Ti3MoGe2 (P-3m1)

This crystal was modelled from Ti3MoAl2 (P-3m1; itself a constructed crystal) by replacing Al by Ge.

Our DFT code relaxed the cell in r2SCAN, with our DFT code's soft PAW datasets, plane waves to 500 eV, Gaussian smearing of 0.1 eV. A copy was also relaxed with PBEsol (our DFT code).

Computing times, on virtual CPUs of a shared AMD EPYC server
Method | k-points | One run
r2SCAN (our DFT code) | 9×9×7 | 44 s on 1 CPU
PBEsol (our DFT code) | 9×9×7 | 22 s on 1 CPU
SCAN+rVV10 (VASP) | 9×9×7 | not given
revTPSS (VASP) | 9×9×7 | not given
HSE06 (our DFT code) | 7×7×6 | 1.8 min on 4 CPUs
HISS (our DFT code) | 7×7×6 | 3.9 min on 4 CPUs
One run is the wall time to compute the 6-atom cell from scratch, at fixed geometry with those k-points, plus any analysis of its bands, orbitals and charges, which differs between methods.

The plasma energy is the unscreened one, from the bands' slopes on the Fermi surface, which was sampled on a fine grid of its own, and not on the k-mesh. It is not the plasmon's energy, which is shifted by transitions between bands. Among metals that have been measured, Drude fits to optical data mostly come within 10% of such values for simple and noble metals. They are up to about 40% lower for transition metals and their compounds, and lower still for strongly correlated ones. The mean over directions is a root mean square, and can be far from the value in any one direction: here the values in the basal plane and along c differ by a factor of up to 1.5. The resistivity is only the part that phonons cause in a perfect, ordered crystal, by the Boltzmann equation with harmonic phonons and no thermal expansion. In tests, half of 74 compounds measured 1.1 to 2 times r2SCAN's value, or 1.2 to 2.1 times PBEsol's, in part from their defects. A quarter measured more, carbides often several times as much, and a few about a third less than was computed. With a mean free path under about 3 nm a real metal's resistivity begins to saturate. That is left out, and may be why PBEsol puts titanium's and vanadium's about 25% high. Vanadium's is 60% high in r2SCAN, which makes its coupling too strong. The mean over directions is the inverse of the mean conductivity, and is near a polycrystal's value.

The crystal is trigonal (P-3m1). Its primitive cell in extended XYZ format, in Å:
6
Lattice="4.475 0 0 -2.2375 3.8755 0 0 0 5.3097" pbc="T T T"
Ge 0 2.584 4.089
Ge 2.238 1.292 1.221
Ti 0 0 0
Ti 0 2.584 1.487
Ti 2.238 1.292 3.823
Mo 0 0 2.655

Property | Method and value
Formation energy (eV/atom) | r2SCAN gives −0.537, PBEsol gives −0.558
Volume per atom (Å³) | r2SCAN gives 15.35, PBEsol gives 15.01
Resistivity from phonons at 300 K (mean over directions), in μΩ cm | r2SCAN gives 65.0, PBEsol gives 66.9
Drude plasma energy (mean over directions), in eV | r2SCAN gives 3.44, PBEsol gives 3.38

It has no band gap in r2SCAN, and the states at the Fermi level are mainly Ti d. It has none in HSE06 or HISS either.

At 0 K, r2SCAN finds no imaginary vibration in a supercell of 108 atoms.